Relaxed surfaces of ScLuSb2 (P4/mmm)

Miller indices refer to the conventional cell with roughly a = 4.2 Å, c = 6.0 Å. A slab's termination, or an adsorbate's site, needn't be the most stable one. Unless it was free, the lattice is the bulk crystal's, which may come from another functional.

A (001) slab (2 Lu, 4 Sb and 2 Sc atoms), relaxed in RPBE with the first 4 atoms held:
8
Lattice="4.2848 0 0 0 4.2848 0 0 0 24.3259" pbc="T T F"
Sb 2.142 2.142 6.238
Sc 0 0 6.521
Sb 0 0 9.399
Lu 2.142 2.142 9.399
Sb 2.142 2.142 12.398
Sc 0 0 12.466
Lu 2.142 2.142 15.338
Sb 0 0 15.587

A (001) slab (2 Lu, 4 Sb and 2 Sc atoms), relaxed in RPBE with the first 4 atoms held:
8
Lattice="4.2848 0 0 0 4.2848 0 0 0 24.3259" pbc="T T F"
Sb 0 0 6.242
Lu 2.142 2.142 6.46
Sc 0 0 9.399
Sb 2.142 2.142 9.399
Sb 0 0 12.356
Lu 2.142 2.142 12.48
Sc 0 0 15.254
Sb 2.142 2.142 15.592

A (001) slab with H added as an adsorbate (1 H, 4 Lu, 8 Sb and 4 Sc atoms), relaxed in RPBE with the first 8 atoms held:
17
Lattice="4.2848 4.2848 0 -4.2848 4.2848 0 0 0 24.3259" pbc="T T F"
Sb 0 0 6.242
Sb 0 4.285 6.242
Lu -2.142 2.142 6.46
Lu 2.142 2.142 6.46
Sc 0 0 9.399
Sb -2.142 2.142 9.399
Sb 2.142 2.142 9.399
Sc 0 4.285 9.399
Lu -2.127 2.142 12.432
Sb 0.001 4.3 12.373
Sb 0.001 8.554 12.373
Lu 2.128 2.142 12.465
Sc 0.002 4.574 15.239
Sc 0.002 8.28 15.239
Sb -1.745 2.142 15.597
Sb 1.95 2.142 15.6
H 0.607 6.427 16.109

A (001) slab with H added as an adsorbate (1 H, 4 Lu, 8 Sb and 4 Sc atoms), relaxed in RPBE with the first 8 atoms held:
17
Lattice="4.2848 4.2848 0 -4.2848 4.2848 0 0 0 24.3259" pbc="T T F"
Sb 0 0 6.242
Sb 0 4.285 6.242
Lu -2.142 2.142 6.46
Lu 2.142 2.142 6.46
Sc 0 0 9.399
Sb -2.142 2.142 9.399
Sb 2.142 2.142 9.399
Sc 0 4.285 9.399
Sb 0 4.324 12.373
Sb 0 8.53 12.373
Lu -2.101 2.142 12.452
Lu 2.101 2.142 12.452
Sc 0 4.625 15.261
Sc 0 8.227 15.261
Sb -1.782 2.14 15.578
Sb 1.782 2.14 15.578
H 0 6.426 16.178

A (001) slab with H added as an adsorbate (1 H, 4 Lu, 8 Sb and 4 Sc atoms), relaxed in RPBE with the first 8 atoms held:
17
Lattice="4.2848 4.2848 0 -4.2848 4.2848 0 0 0 24.3259" pbc="T T F"
Sb -2.142 2.142 6.238
Sb 2.142 2.142 6.238
Sc 0 0 6.521
Sc 0 4.285 6.521
Sb 0 0 9.399
Lu -2.142 2.142 9.399
Lu 2.142 2.142 9.399
Sb 0 4.285 9.399
Sb -2.133 2.138 12.41
Sb 2.133 2.138 12.41
Sc 0 4.281 12.426
Sc 0 8.565 12.429
Lu -1.795 2.146 15.36
Lu 1.795 2.146 15.36
Sb 0 4.66 15.513
Sb 0 8.192 15.513
H 0 2.151 16.466

A (001) slab with H added as an adsorbate (1 H, 4 Lu, 8 Sb and 4 Sc atoms), relaxed in RPBE with the first 8 atoms held:
17
Lattice="4.2848 4.2848 0 -4.2848 4.2848 0 0 0 24.3259" pbc="T T F"
Sb 0 0 6.242
Sb 0 4.285 6.242
Lu -2.142 2.142 6.46
Lu 2.142 2.142 6.46
Sc 0 0 9.399
Sb -2.142 2.142 9.399
Sb 2.142 2.142 9.399
Sc 0 4.285 9.399
Sb 0 0 12.377
Lu 2.142 2.142 12.382
Sb 0 4.285 12.377
Lu -2.142 2.142 12.49
Sc 0 0 15.224
Sc 0 4.285 15.224
Sb -2.142 2.142 15.647
Sb 2.142 2.142 15.724
H 2.142 2.142 17.453

A (001) slab (4 Lu, 8 Sb and 4 Sc atoms), relaxed in RPBE with the first 8 atoms held:
16
Lattice="4.2848 4.2848 0 -4.2848 4.2848 0 0 0 24.3259" pbc="T T F"
Sb 0 0 6.242
Sb 0 4.285 6.242
Lu -2.142 2.142 6.46
Lu 2.142 2.142 6.46
Sc 0 0 9.399
Sb -2.142 2.142 9.399
Sb 2.142 2.142 9.399
Sc 0 4.285 9.399
Sb -0.012 4.284 12.359
Sb 4.273 4.285 12.359
Lu 2.131 2.142 12.477
Lu 2.129 6.427 12.476
Sc -0.03 4.282 15.252
Sc 4.255 4.288 15.252
Sb 2.116 2.142 15.594
Sb 2.109 6.427 15.592

A (001) slab with CO added as an adsorbate (1 C, 4 Lu, 1 O, 8 Sb and 4 Sc atoms), relaxed in RPBE with the first 8 atoms held:
18
Lattice="4.2848 4.2848 0 -4.2848 4.2848 0 0 0 24.3259" pbc="T T F"
Sb 0 0 6.242
Sb 0 4.285 6.242
Lu -2.142 2.142 6.46
Lu 2.142 2.142 6.46
Sc 0 0 9.399
Sb -2.142 2.142 9.399
Sb 2.142 2.142 9.399
Sc 0 4.285 9.399
Sb -0.003 0.002 12.349
Sb -0.003 4.288 12.357
Lu -2.145 2.144 12.485
Lu 2.139 2.146 12.485
Sc -0.003 4.286 15.247
Sc 4.281 4.288 15.307
Sb 2.139 2.144 15.601
Sb 2.137 6.431 15.601
C 4.224 4.327 17.644
O 4.194 4.349 18.79

A (001) slab with CO added as an adsorbate (1 C, 4 Lu, 1 O, 8 Sb and 4 Sc atoms), relaxed in RPBE with the first 8 atoms held:
18
Lattice="4.2848 4.2848 0 -4.2848 4.2848 0 0 0 24.3259" pbc="T T F"
Sb -2.142 2.142 6.238
Sb 2.142 2.142 6.238
Sc 0 0 6.521
Sc 0 4.285 6.521
Sb 0 0 9.399
Lu -2.142 2.142 9.399
Lu 2.142 2.142 9.399
Sb 0 4.285 9.399
Sb -2.143 2.144 12.399
Sb 2.142 2.143 12.391
Sc -0.001 0.001 12.477
Sc 0 4.286 12.477
Lu -2.141 2.143 15.336
Lu 2.143 2.143 15.387
Sb -4.283 4.285 15.598
Sb 0.001 4.285 15.597
C 2.122 2.163 17.852
O 2.111 2.174 18.998
